Relaxed structures from a DFT study of these cases:
- a 2-atom Au cluster on Cu(100)
- a single Au adatom on Cu(100)
- a 3-atom Au cluster on Cu(100)
- a 4-atom Au cluster on Cu(100)
- a 5-atom Au cluster on Cu(100)
- a 6-atom Au cluster on Cu(100)

They can include metastable forms and reference structures, such as a clean host or a free molecule. Learned potentials proposed many of the starting structures, and made any amorphous part.

A slab (Au4Cu80), relaxed in r2SCAN+rVV10 with the first 32 atoms held:
84
Lattice="10.0709 0 0 0 10.0709 0 0 0 25.6" pbc="T T F"
Cu 0 0 2
Cu 2.518 0 2
Cu 5.035 0 2
Cu 7.553 0 2
Cu 0 2.518 2
Cu 2.518 2.518 2
Cu 5.035 2.518 2
Cu 7.553 2.518 2
Cu 0 5.035 2
Cu 2.518 5.035 2
Cu 5.035 5.035 2
Cu 7.553 5.035 2
Cu 0 7.553 2
Cu 2.518 7.553 2
Cu 5.035 7.553 2
Cu 7.553 7.553 2
Cu 1.259 1.259 3.78
Cu 3.777 1.259 3.78
Cu 6.294 1.259 3.78
Cu 8.812 1.259 3.78
Cu 1.259 3.777 3.78
Cu 3.777 3.777 3.78
Cu 6.294 3.777 3.78
Cu 8.812 3.777 3.78
Cu 1.259 6.294 3.78
Cu 3.777 6.294 3.78
Cu 6.294 6.294 3.78
Cu 8.812 6.294 3.78
Cu 1.259 8.812 3.78
Cu 3.777 8.812 3.78
Cu 6.294 8.812 3.78
Cu 8.812 8.812 3.78
Cu -0.001 0.002 5.56
Cu 2.517 0.001 5.562
Cu 7.555 -0.001 5.555
Cu 2.516 2.519 5.56
Cu 5.039 2.521 5.572
Cu 7.551 2.519 5.569
Cu 10.068 2.52 5.562
Cu 2.518 5.034 5.555
Cu 5.038 5.036 5.572
Cu 7.553 5.035 5.567
Cu 10.069 5.038 5.569
Cu 5.04 7.549 5.575
Cu 2.52 7.554 5.557
Cu 7.553 7.551 5.572
Cu 10.068 7.55 5.571
Cu 5.035 10.069 5.557
Cu 1.262 1.256 7.344
Cu 6.289 1.255 7.336
Cu 8.808 1.262 7.342
Cu 1.256 3.78 7.342
Cu 1.263 6.3 7.336
Cu 3.777 8.812 7.342
Cu 3.775 1.26 7.35
Cu 3.782 3.776 7.351
Cu 6.298 3.787 7.368
Cu 8.803 3.786 7.366
Cu 3.782 6.288 7.35
Cu 6.302 6.287 7.375
Cu 8.802 6.291 7.367
Cu 1.258 8.814 7.35
Cu 6.301 8.806 7.35
Cu 8.813 8.807 7.351
Cu 7.553 0.01 9.077
Cu 10.067 0.015 9.075
Cu 0.006 2.512 9.07
Cu 2.502 2.522 9.075
Cu 4.999 2.467 9.11
Cu 7.576 2.457 9.101
Cu 0.061 5.013 9.101
Cu 2.508 5.036 9.077
Cu 4.963 5.023 9.146
Cu 0.051 7.59 9.11
Cu 2.52 7.551 9.08
Cu 4.987 7.602 9.096
Cu 7.566 7.626 9.146
Cu 2.52 10.069 9.078
Cu 5.038 10.069 9.08
Cu 7.58 5.009 9.159
Au 6.28 3.594 10.938
Au 8.995 6.309 10.938
Au 6.148 6.441 10.953
Au 7.538 5.051 12.819

A slab (Au4Cu80), relaxed in RPBE with the first 32 atoms held:
84
Lattice="10.3891 0 0 0 10.3891 0 0 0 26.409" pbc="T T F"
Cu 0 0 2.063
Cu 2.598 0 2.063
Cu 5.194 0 2.063
Cu 7.792 0 2.063
Cu 0 2.598 2.063
Cu 2.598 2.598 2.063
Cu 5.194 2.598 2.063
Cu 7.792 2.598 2.063
Cu 0 5.194 2.063
Cu 2.598 5.194 2.063
Cu 5.194 5.194 2.063
Cu 7.792 5.194 2.063
Cu 0 7.792 2.063
Cu 2.598 7.792 2.063
Cu 5.194 7.792 2.063
Cu 7.792 7.792 2.063
Cu 1.299 1.299 3.9
Cu 3.896 1.299 3.9
Cu 6.493 1.299 3.9
Cu 9.091 1.299 3.9
Cu 1.299 3.896 3.9
Cu 3.896 3.896 3.9
Cu 6.493 3.896 3.9
Cu 9.091 3.896 3.9
Cu 1.299 6.493 3.9
Cu 3.896 6.493 3.9
Cu 6.493 6.493 3.9
Cu 9.091 6.493 3.9
Cu 1.299 9.091 3.9
Cu 3.896 9.091 3.9
Cu 6.493 9.091 3.9
Cu 9.091 9.091 3.9
Cu 2.598 0 5.73
Cu 7.787 -0.001 5.73
Cu 0.007 2.6 5.733
Cu 2.598 2.596 5.734
Cu 5.19 2.593 5.735
Cu 7.791 2.599 5.734
Cu 0.01 5.201 5.736
Cu 2.599 5.201 5.737
Cu 5.192 5.203 5.738
Cu 7.789 5.201 5.737
Cu 0.009 7.788 5.741
Cu 2.6 7.787 5.734
Cu 5.19 7.789 5.739
Cu 7.785 7.785 5.734
Cu 0.004 10.388 5.737
Cu 5.19 10.385 5.736
Cu 1.309 1.291 7.583
Cu 3.883 1.287 7.578
Cu 6.48 1.302 7.566
Cu 9.098 1.291 7.566
Cu 1.321 3.908 7.577
Cu 3.902 3.906 7.555
Cu 6.479 3.904 7.582
Cu 9.09 3.896 7.551
Cu 1.33 6.502 7.616
Cu 3.889 6.499 7.608
Cu 6.464 6.487 7.602
Cu 9.104 6.506 7.565
Cu 1.313 9.083 7.575
Cu 3.882 9.079 7.573
Cu 6.476 9.079 7.57
Cu 9.096 9.095 7.557
Cu 7.782 0 9.324
Cu 7.803 2.595 9.325
Cu 10.382 2.614 9.323
Cu 7.821 5.198 9.33
Cu 10.377 5.188 9.329
Cu 7.8 7.792 9.329
Cu 2.592 0.047 9.425
Cu 5.228 0.024 9.37
Cu 10.339 0.033 9.379
Cu 2.574 2.578 9.371
Cu 5.221 2.558 9.374
Cu 2.567 5.17 9.446
Cu 5.246 5.171 9.44
Cu 5.249 7.809 9.434
Cu 10.34 7.775 9.391
Cu 2.578 7.784 9.463
Au 3.905 3.728 11.282
Au 1.142 9.132 11.271
Au 3.997 9.231 11.327
Au 3.951 6.471 11.374

A slab (Au4Cu80), relaxed in PBEsol with the first 32 atoms held:
84
Lattice="10.08 0 0 0 10.08 0 0 0 25.623" pbc="T T F"
Cu 0 0 2.002
Cu 2.52 0 2.002
Cu 5.04 0 2.002
Cu 7.56 0 2.002
Cu 0 2.52 2.002
Cu 2.52 2.52 2.002
Cu 5.04 2.52 2.002
Cu 7.56 2.52 2.002
Cu 0 5.04 2.002
Cu 2.52 5.04 2.002
Cu 5.04 5.04 2.002
Cu 7.56 5.04 2.002
Cu 0 7.56 2.002
Cu 2.52 7.56 2.002
Cu 5.04 7.56 2.002
Cu 7.56 7.56 2.002
Cu 1.26 1.26 3.783
Cu 3.78 1.26 3.783
Cu 6.3 1.26 3.783
Cu 8.82 1.26 3.783
Cu 1.26 3.78 3.783
Cu 3.78 3.78 3.783
Cu 6.3 3.78 3.783
Cu 8.82 3.78 3.783
Cu 1.26 6.3 3.783
Cu 3.78 6.3 3.783
Cu 6.3 6.3 3.783
Cu 8.82 6.3 3.783
Cu 1.26 8.82 3.783
Cu 3.78 8.82 3.783
Cu 6.3 8.82 3.783
Cu 8.82 8.82 3.783
Cu 2.521 -0.001 5.562
Cu 0.004 2.522 5.562
Cu 2.52 2.52 5.565
Cu 5.037 2.519 5.566
Cu 7.56 2.524 5.563
Cu 0.006 5.045 5.565
Cu 2.522 5.045 5.567
Cu 5.037 5.047 5.57
Cu 7.557 5.044 5.566
Cu 0.007 7.557 5.571
Cu 2.522 7.555 5.567
Cu 5.037 7.557 5.57
Cu 7.554 7.554 5.564
Cu 0.003 10.078 5.567
Cu 5.037 10.077 5.567
Cu 7.558 10.079 5.56
Cu 6.299 1.265 7.337
Cu 8.824 1.255 7.345
Cu 3.784 3.788 7.342
Cu 8.817 3.779 7.334
Cu 8.825 6.307 7.341
Cu 6.293 8.812 7.346
Cu 8.824 8.823 7.34
Cu 1.262 1.253 7.354
Cu 3.772 1.254 7.352
Cu 1.274 3.788 7.35
Cu 6.29 3.788 7.36
Cu 1.281 6.303 7.381
Cu 3.777 6.302 7.383
Cu 6.279 6.295 7.375
Cu 1.269 8.816 7.354
Cu 3.772 8.813 7.354
Cu 5.088 0.035 9.088
Cu 7.554 0 9.067
Cu 10.03 0.034 9.109
Cu 2.514 0.055 9.139
Cu 2.485 2.496 9.094
Cu 5.076 2.479 9.099
Cu 7.572 2.518 9.064
Cu 10.071 2.535 9.062
Cu 7.586 5.043 9.069
Cu 10.063 5.031 9.066
Cu 10.026 7.531 9.112
Cu 7.569 7.56 9.072
Cu 2.474 5.014 9.16
Cu 5.096 5.022 9.163
Cu 2.501 7.551 9.155
Cu 5.103 7.579 9.153
Au 3.784 3.624 10.929
Au 1.138 8.833 10.92
Au 3.797 6.294 11.016
Au 3.887 8.976 10.977

A slab (Au4Cu80), relaxed in RPBE with the first 32 atoms held:
84
Lattice="10.3891 0 0 0 10.3891 0 0 0 26.409" pbc="T T F"
Cu 0 0 2.063
Cu 2.598 0 2.063
Cu 5.194 0 2.063
Cu 7.792 0 2.063
Cu 0 2.598 2.063
Cu 2.598 2.598 2.063
Cu 5.194 2.598 2.063
Cu 7.792 2.598 2.063
Cu 0 5.194 2.063
Cu 2.598 5.194 2.063
Cu 5.194 5.194 2.063
Cu 7.792 5.194 2.063
Cu 0 7.792 2.063
Cu 2.598 7.792 2.063
Cu 5.194 7.792 2.063
Cu 7.792 7.792 2.063
Cu 1.299 1.299 3.9
Cu 3.896 1.299 3.9
Cu 6.493 1.299 3.9
Cu 9.091 1.299 3.9
Cu 1.299 3.896 3.9
Cu 3.896 3.896 3.9
Cu 6.493 3.896 3.9
Cu 9.091 3.896 3.9
Cu 1.299 6.493 3.9
Cu 3.896 6.493 3.9
Cu 6.493 6.493 3.9
Cu 9.091 6.493 3.9
Cu 1.299 9.091 3.9
Cu 3.896 9.091 3.9
Cu 6.493 9.091 3.9
Cu 9.091 9.091 3.9
Cu 2.598 -0.001 5.738
Cu 7.794 -0.001 5.726
Cu 10.386 0.001 5.733
Cu 2.597 2.6 5.733
Cu 5.198 2.601 5.741
Cu 7.791 2.598 5.739
Cu 10.387 2.6 5.733
Cu -0.001 5.196 5.739
Cu 2.598 5.192 5.727
Cu 5.194 5.196 5.741
Cu 7.793 5.194 5.735
Cu 2.599 7.793 5.729
Cu 5.197 7.789 5.745
Cu 7.791 7.792 5.74
Cu 10.385 7.789 5.741
Cu 5.194 10.387 5.729
Cu 1.304 1.294 7.561
Cu 3.903 1.309 7.579
Cu 6.488 1.301 7.557
Cu 9.082 1.306 7.567
Cu 1.292 3.904 7.567
Cu 3.91 3.898 7.58
Cu 6.5 3.912 7.584
Cu 9.078 3.909 7.592
Cu 1.296 6.498 7.558
Cu 3.907 6.484 7.575
Cu 6.502 6.485 7.59
Cu 9.074 6.487 7.584
Cu 1.289 9.083 7.579
Cu 3.9 9.087 7.568
Cu 6.502 9.08 7.575
Cu 9.088 9.076 7.579
Cu 5.197 0.001 9.336
Cu 7.792 0.011 9.333
Cu 10.386 0.01 9.333
Cu 0.008 2.589 9.325
Cu 2.587 2.601 9.334
Cu 2.587 5.194 9.333
Cu 2.597 7.789 9.336
Cu 2.599 10.387 9.339
Cu 7.805 2.545 9.381
Cu 5.18 2.563 9.401
Cu 0.052 5.182 9.381
Cu 5.131 5.185 9.43
Cu 7.815 5.171 9.439
Cu 0.034 7.807 9.401
Cu 5.154 7.832 9.376
Cu 7.801 7.856 9.43
Au 6.504 3.731 11.289
Au 9.255 6.483 11.289
Au 6.347 6.64 11.285
Au 7.72 5.266 13.258

A slab (Au4Cu80), relaxed in PBEsol with the first 32 atoms held:
84
Lattice="10.08 0 0 0 10.08 0 0 0 25.623" pbc="T T F"
Cu 0 0 2.002
Cu 2.52 0 2.002
Cu 5.04 0 2.002
Cu 7.56 0 2.002
Cu 0 2.52 2.002
Cu 2.52 2.52 2.002
Cu 5.04 2.52 2.002
Cu 7.56 2.52 2.002
Cu 0 5.04 2.002
Cu 2.52 5.04 2.002
Cu 5.04 5.04 2.002
Cu 7.56 5.04 2.002
Cu 0 7.56 2.002
Cu 2.52 7.56 2.002
Cu 5.04 7.56 2.002
Cu 7.56 7.56 2.002
Cu 1.26 1.26 3.783
Cu 3.78 1.26 3.783
Cu 6.3 1.26 3.783
Cu 8.82 1.26 3.783
Cu 1.26 3.78 3.783
Cu 3.78 3.78 3.783
Cu 6.3 3.78 3.783
Cu 8.82 3.78 3.783
Cu 1.26 6.3 3.783
Cu 3.78 6.3 3.783
Cu 6.3 6.3 3.783
Cu 8.82 6.3 3.783
Cu 1.26 8.82 3.783
Cu 3.78 8.82 3.783
Cu 6.3 8.82 3.783
Cu 8.82 8.82 3.783
Cu -0.001 0.002 5.563
Cu 2.52 0 5.565
Cu 7.562 -0.001 5.558
Cu 2.519 2.521 5.563
Cu 5.043 2.523 5.573
Cu 7.558 2.522 5.571
Cu 10.077 2.523 5.564
Cu 2.521 5.038 5.558
Cu 5.042 5.041 5.574
Cu 7.56 5.04 5.57
Cu 10.078 5.042 5.571
Cu 2.522 7.561 5.559
Cu 5.045 7.556 5.577
Cu 7.559 7.558 5.574
Cu 10.077 7.557 5.573
Cu 5.039 10.078 5.56
Cu 1.263 1.257 7.344
Cu 6.294 1.258 7.339
Cu 8.816 1.263 7.344
Cu 1.257 3.784 7.344
Cu 1.263 6.306 7.339
Cu 3.781 8.819 7.345
Cu 3.78 1.262 7.353
Cu 3.786 3.78 7.354
Cu 6.303 3.79 7.369
Cu 8.811 3.789 7.367
Cu 3.786 6.294 7.352
Cu 6.308 6.293 7.377
Cu 8.81 6.297 7.369
Cu 1.258 8.82 7.352
Cu 6.307 8.814 7.352
Cu 8.821 8.814 7.353
Cu 7.56 0.01 9.074
Cu 10.077 0.015 9.071
Cu 0.006 2.514 9.066
Cu 2.506 2.524 9.072
Cu 5.006 2.471 9.114
Cu 7.581 2.461 9.102
Cu 0.059 5.019 9.102
Cu 2.51 5.04 9.075
Cu 4.967 5.028 9.146
Cu 0.049 7.594 9.114
Cu 2.522 7.558 9.078
Cu 4.994 7.607 9.1
Cu 7.573 7.633 9.146
Cu 2.522 10.078 9.075
Cu 5.043 10.078 9.078
Cu 7.587 5.013 9.155
Au 6.29 3.614 10.934
Au 8.986 6.31 10.934
Au 6.167 6.433 10.943
Au 7.538 5.062 12.813

A slab (Au5Cu80), relaxed in r2SCAN+rVV10 with the first 32 atoms held:
85
Lattice="10.0709 0 0 0 10.0709 0 0 0 25.6" pbc="T T F"
Cu 0 0 2
Cu 2.518 0 2
Cu 5.035 0 2
Cu 7.553 0 2
Cu 0 2.518 2
Cu 2.518 2.518 2
Cu 5.035 2.518 2
Cu 7.553 2.518 2
Cu 0 5.035 2
Cu 2.518 5.035 2
Cu 5.035 5.035 2
Cu 7.553 5.035 2
Cu 0 7.553 2
Cu 2.518 7.553 2
Cu 5.035 7.553 2
Cu 7.553 7.553 2
Cu 1.259 1.259 3.78
Cu 3.777 1.259 3.78
Cu 6.294 1.259 3.78
Cu 8.812 1.259 3.78
Cu 1.259 3.777 3.78
Cu 3.777 3.777 3.78
Cu 6.294 3.777 3.78
Cu 8.812 3.777 3.78
Cu 1.259 6.294 3.78
Cu 3.777 6.294 3.78
Cu 6.294 6.294 3.78
Cu 8.812 6.294 3.78
Cu 1.259 8.812 3.78
Cu 3.777 8.812 3.78
Cu 6.294 8.812 3.78
Cu 8.812 8.812 3.78
Cu 2.514 0.006 5.564
Cu 5.045 0.004 5.568
Cu 7.55 0.003 5.567
Cu 10.068 0.005 5.562
Cu 2.517 2.512 5.562
Cu 5.042 2.511 5.564
Cu 7.549 2.509 5.568
Cu 10.068 2.512 5.563
Cu 2.521 5.033 5.559
Cu 5.041 5.037 5.563
Cu 7.547 5.039 5.564
Cu 10.069 5.034 5.56
Cu 2.519 7.555 5.559
Cu 5.041 7.556 5.564
Cu 7.549 7.556 5.562
Cu 10.069 7.555 5.56
Cu 3.784 1.244 7.347
Cu 3.775 3.779 7.324
Cu 6.31 3.769 7.347
Cu 8.815 3.768 7.339
Cu 1.265 6.288 7.329
Cu 8.803 6.294 7.335
Cu 1.259 8.821 7.335
Cu 3.785 8.81 7.339
Cu 8.806 8.819 7.336
Cu 6.306 1.247 7.398
Cu 1.24 1.263 7.37
Cu 8.808 1.261 7.37
Cu 1.244 3.768 7.352
Cu 3.786 6.31 7.352
Cu 6.29 6.313 7.37
Cu 6.292 8.816 7.37
Cu 2.489 0.037 9.095
Cu 7.554 -0.001 9.149
Cu 2.542 2.527 9.064
Cu 5.016 2.537 9.067
Cu 2.529 5.025 9.059
Cu 5.026 5.011 9.064
Cu 0.036 5.077 9.092
Cu 7.516 5.064 9.095
Cu 0.041 7.513 9.06
Cu 2.476 7.517 9.092
Cu 7.572 7.506 9.138
Cu 0.048 10.052 9.138
Cu 5.01 0.047 9.164
Cu 0.051 2.531 9.163
Cu 7.506 2.543 9.164
Cu 5.021 7.502 9.163
Au 8.818 3.948 10.938
Au 3.605 8.806 10.938
Au 8.822 1.259 11.028
Au 8.997 8.627 10.995
Au 6.294 8.802 11.028

A slab (Au5Cu80), relaxed in r2SCAN+rVV10 with the first 32 atoms held:
85
Lattice="10.0709 0 0 0 10.0709 0 0 0 25.6" pbc="T T F"
Cu 0 0 2
Cu 2.518 0 2
Cu 5.035 0 2
Cu 7.553 0 2
Cu 0 2.518 2
Cu 2.518 2.518 2
Cu 5.035 2.518 2
Cu 7.553 2.518 2
Cu 0 5.035 2
Cu 2.518 5.035 2
Cu 5.035 5.035 2
Cu 7.553 5.035 2
Cu 0 7.553 2
Cu 2.518 7.553 2
Cu 5.035 7.553 2
Cu 7.553 7.553 2
Cu 1.259 1.259 3.78
Cu 3.777 1.259 3.78
Cu 6.294 1.259 3.78
Cu 8.812 1.259 3.78
Cu 1.259 3.777 3.78
Cu 3.777 3.777 3.78
Cu 6.294 3.777 3.78
Cu 8.812 3.777 3.78
Cu 1.259 6.294 3.78
Cu 3.777 6.294 3.78
Cu 6.294 6.294 3.78
Cu 8.812 6.294 3.78
Cu 1.259 8.812 3.78
Cu 3.777 8.812 3.78
Cu 6.294 8.812 3.78
Cu 8.812 8.812 3.78
Cu -0.001 2.515 5.559
Cu 2.522 2.515 5.558
Cu 5.04 2.513 5.56
Cu 7.548 2.511 5.563
Cu -0.001 5.039 5.559
Cu 2.522 5.039 5.558
Cu 5.04 5.04 5.56
Cu 7.548 5.042 5.564
Cu 2.514 7.558 5.564
Cu 5.043 7.558 5.567
Cu 7.55 7.559 5.568
Cu 10.067 7.558 5.563
Cu 2.514 10.066 5.564
Cu 5.043 10.066 5.567
Cu 7.55 10.065 5.568
Cu 10.067 10.066 5.563
Cu 3.785 1.246 7.349
Cu 1.256 1.255 7.34
Cu 8.806 1.251 7.341
Cu 1.255 3.777 7.337
Cu 3.779 3.777 7.324
Cu 6.305 3.777 7.337
Cu 8.816 3.777 7.33
Cu 1.256 6.298 7.34
Cu 3.785 6.308 7.349
Cu 8.806 6.303 7.341
Cu 3.783 8.812 7.337
Cu 6.294 1.238 7.373
Cu 6.294 6.315 7.373
Cu 1.241 8.812 7.365
Cu 6.3 8.812 7.395
Cu 8.805 8.812 7.367
Cu 0.046 0.023 9.137
Cu 2.486 0.038 9.091
Cu 2.533 2.529 9.058
Cu 5.03 2.539 9.063
Cu 0.042 2.553 9.09
Cu 7.523 2.56 9.099
Cu 0.042 5 9.09
Cu 2.534 5.024 9.058
Cu 5.031 5.014 9.063
Cu 7.524 4.993 9.099
Cu 0.046 7.531 9.137
Cu 2.486 7.515 9.091
Cu 5.007 0.049 9.166
Cu 7.549 0.034 9.165
Cu 5.007 7.505 9.166
Cu 7.549 7.52 9.165
Au 8.836 1.441 10.942
Au 8.836 6.112 10.942
Au 3.588 8.812 10.942
Au 6.274 8.812 11.043
Au 8.993 8.812 11.083

A slab (Au5Cu80), relaxed in r2SCAN+rVV10 with the first 32 atoms held:
85
Lattice="10.0709 0 0 0 10.0709 0 0 0 25.6" pbc="T T F"
Cu 0 0 2
Cu 2.518 0 2
Cu 5.035 0 2
Cu 7.553 0 2
Cu 0 2.518 2
Cu 2.518 2.518 2
Cu 5.035 2.518 2
Cu 7.553 2.518 2
Cu 0 5.035 2
Cu 2.518 5.035 2
Cu 5.035 5.035 2
Cu 7.553 5.035 2
Cu 0 7.553 2
Cu 2.518 7.553 2
Cu 5.035 7.553 2
Cu 7.553 7.553 2
Cu 1.259 1.259 3.78
Cu 3.777 1.259 3.78
Cu 6.294 1.259 3.78
Cu 8.812 1.259 3.78
Cu 1.259 3.777 3.78
Cu 3.777 3.777 3.78
Cu 6.294 3.777 3.78
Cu 8.812 3.777 3.78
Cu 1.259 6.294 3.78
Cu 3.777 6.294 3.78
Cu 6.294 6.294 3.78
Cu 8.812 6.294 3.78
Cu 1.259 8.812 3.78
Cu 3.777 8.812 3.78
Cu 6.294 8.812 3.78
Cu 8.812 8.812 3.78
Cu 2.518 0 5.556
Cu 5.038 0 5.558
Cu 7.553 0 5.552
Cu 10.069 0 5.558
Cu 2.518 2.52 5.558
Cu 5.04 2.522 5.571
Cu 7.553 2.521 5.573
Cu 10.067 2.522 5.571
Cu 2.518 5.035 5.552
Cu 5.038 5.035 5.573
Cu 7.553 5.035 5.57
Cu 10.068 5.035 5.573
Cu 5.04 7.549 5.571
Cu 10.067 7.549 5.571
Cu 2.518 7.551 5.558
Cu 7.553 7.55 5.573
Cu 1.261 1.257 7.34
Cu 3.775 1.257 7.34
Cu 6.298 1.262 7.346
Cu 8.809 1.262 7.346
Cu 1.256 3.78 7.346
Cu 3.779 3.78 7.346
Cu 1.256 6.291 7.346
Cu 3.779 6.291 7.346
Cu 1.261 8.814 7.34
Cu 3.775 8.814 7.34
Cu 6.298 8.809 7.346
Cu 8.809 8.809 7.346
Cu 6.303 3.785 7.375
Cu 8.804 3.785 7.375
Cu 6.303 6.286 7.375
Cu 8.804 6.286 7.375
Cu 2.518 0 9.074
Cu 5.039 0 9.079
Cu 7.553 0 9.083
Cu 10.068 0 9.078
Cu 7.553 2.441 9.146
Cu 0.052 2.466 9.095
Cu 2.518 2.521 9.079
Cu 4.984 2.466 9.095
Cu 0.077 5.035 9.146
Cu 2.518 5.036 9.083
Cu 4.958 5.035 9.146
Cu 0.052 7.605 9.095
Cu 2.518 7.55 9.079
Cu 4.984 7.605 9.095
Cu 7.553 7.63 9.146
Cu 7.553 5.035 9.174
Au 6.126 3.608 10.981
Au 8.98 3.608 10.981
Au 6.126 6.463 10.981
Au 8.981 6.463 10.981
Au 7.553 5.036 12.849

A slab (Au5Cu80), relaxed in r2SCAN+rVV10 with the first 32 atoms held:
85
Lattice="10.0709 0 0 0 10.0709 0 0 0 25.6" pbc="T T F"
Cu 0 0 2
Cu 2.518 0 2
Cu 5.035 0 2
Cu 7.553 0 2
Cu 0 2.518 2
Cu 2.518 2.518 2
Cu 5.035 2.518 2
Cu 7.553 2.518 2
Cu 0 5.035 2
Cu 2.518 5.035 2
Cu 5.035 5.035 2
Cu 7.553 5.035 2
Cu 0 7.553 2
Cu 2.518 7.553 2
Cu 5.035 7.553 2
Cu 7.553 7.553 2
Cu 1.259 1.259 3.78
Cu 3.777 1.259 3.78
Cu 6.294 1.259 3.78
Cu 8.812 1.259 3.78
Cu 1.259 3.777 3.78
Cu 3.777 3.777 3.78
Cu 6.294 3.777 3.78
Cu 8.812 3.777 3.78
Cu 1.259 6.294 3.78
Cu 3.777 6.294 3.78
Cu 6.294 6.294 3.78
Cu 8.812 6.294 3.78
Cu 1.259 8.812 3.78
Cu 3.777 8.812 3.78
Cu 6.294 8.812 3.78
Cu 8.812 8.812 3.78
Cu 2.519 -0.001 5.564
Cu 5.038 0.002 5.573
Cu 0.001 2.517 5.565
Cu 2.524 2.522 5.561
Cu 5.036 2.517 5.572
Cu 7.544 2.517 5.553
Cu 0.001 5.044 5.553
Cu 2.526 5.043 5.554
Cu 5.04 5.039 5.568
Cu 7.549 5.04 5.565
Cu 5.04 7.549 5.567
Cu 7.55 7.548 5.567
Cu 0.001 7.553 5.572
Cu 2.515 7.55 5.573
Cu 7.546 10.063 5.554
Cu 10.067 10.065 5.561
Cu 8.795 1.244 7.323
Cu 1.265 1.253 7.332
Cu 1.274 3.794 7.323
Cu 8.8 3.788 7.31
Cu 8.816 8.804 7.35
Cu 3.768 1.26 7.356
Cu 6.295 1.27 7.357
Cu 3.785 3.773 7.35
Cu 6.302 3.77 7.376
Cu 1.248 6.294 7.357
Cu 3.776 6.304 7.353
Cu 6.318 6.271 7.373
Cu 8.818 6.287 7.376
Cu 1.258 8.82 7.356
Cu 3.769 8.819 7.363
Cu 6.285 8.813 7.353
Cu 10.068 2.521 8.968
Cu 2.511 0.007 9.112
Cu 10.006 0.012 9.13
Cu 5.054 2.539 9.135
Cu 7.534 2.482 9.126
Cu 2.506 2.583 9.13
Cu 2.537 5.049 9.075
Cu 5.037 5.045 9.084
Cu 0.036 5.054 9.126
Cu 2.531 7.514 9.12
Cu 5.043 7.546 9.075
Cu 10.05 7.535 9.135
Cu 7.544 7.551 9.084
Cu 5.074 10.058 9.12
Cu 7.54 10.051 9.075
Cu 7.563 5.026 9.178
Au 3.824 1.263 10.934
Au 8.968 3.621 10.907
Au 1.254 8.765 10.934
Au 0.928 1.59 11.069
Au 2.338 0.18 12.896

A slab (Au5Cu80), relaxed in RPBE with the first 32 atoms held:
85
Lattice="10.3891 0 0 0 10.3891 0 0 0 26.409" pbc="T T F"
Cu 0 0 2.063
Cu 2.598 0 2.063
Cu 5.194 0 2.063
Cu 7.792 0 2.063
Cu 0 2.598 2.063
Cu 2.598 2.598 2.063
Cu 5.194 2.598 2.063
Cu 7.792 2.598 2.063
Cu 0 5.194 2.063
Cu 2.598 5.194 2.063
Cu 5.194 5.194 2.063
Cu 7.792 5.194 2.063
Cu 0 7.792 2.063
Cu 2.598 7.792 2.063
Cu 5.194 7.792 2.063
Cu 7.792 7.792 2.063
Cu 1.299 1.299 3.9
Cu 3.896 1.299 3.9
Cu 6.493 1.299 3.9
Cu 9.091 1.299 3.9
Cu 1.299 3.896 3.9
Cu 3.896 3.896 3.9
Cu 6.493 3.896 3.9
Cu 9.091 3.896 3.9
Cu 1.299 6.493 3.9
Cu 3.896 6.493 3.9
Cu 6.493 6.493 3.9
Cu 9.091 6.493 3.9
Cu 1.299 9.091 3.9
Cu 3.896 9.091 3.9
Cu 6.493 9.091 3.9
Cu 9.091 9.091 3.9
Cu 2.591 0.007 5.736
Cu 5.206 0.005 5.739
Cu 7.79 0.002 5.738
Cu 10.386 0.004 5.734
Cu -0.001 2.59 5.736
Cu 2.596 2.59 5.735
Cu 5.205 2.588 5.738
Cu 7.787 2.586 5.739
Cu -0.001 5.198 5.732
Cu 2.597 5.195 5.733
Cu 5.202 5.196 5.736
Cu 7.785 5.201 5.736
Cu 2.594 7.793 5.732
Cu 5.202 7.793 5.736
Cu 7.788 7.795 5.734
Cu 10.386 7.795 5.731
Cu 3.895 3.897 7.54
Cu 1.278 1.298 7.603
Cu 3.909 1.274 7.573
Cu 6.514 1.278 7.636
Cu 9.084 1.297 7.597
Cu 1.278 3.887 7.575
Cu 6.519 3.883 7.573
Cu 9.095 3.887 7.552
Cu 1.295 6.497 7.568
Cu 3.905 6.514 7.575
Cu 6.494 6.514 7.603
Cu 9.079 6.499 7.565
Cu 1.292 9.102 7.565
Cu 3.905 9.086 7.551
Cu 6.495 9.098 7.597
Cu 9.079 9.102 7.558
Cu 2.623 2.606 9.317
Cu 5.179 2.613 9.323
Cu 2.606 5.186 9.313
Cu 5.186 5.169 9.317
Cu 2.577 0.023 9.371
Cu 5.171 0.031 9.445
Cu 0.047 2.618 9.435
Cu 7.761 2.621 9.445
Cu 0.024 5.236 9.367
Cu 7.769 5.215 9.371
Cu 5.174 7.746 9.435
Cu 0.025 7.768 9.353
Cu 2.556 7.768 9.367
Cu 7.807 7.75 9.419
Cu 0.042 10.374 9.419
Cu 7.791 0.001 9.456
Au 9.102 4.064 11.281
Au 9.232 8.949 11.333
Au 3.727 9.078 11.281
Au 9.141 1.324 11.371
Au 6.468 9.041 11.371
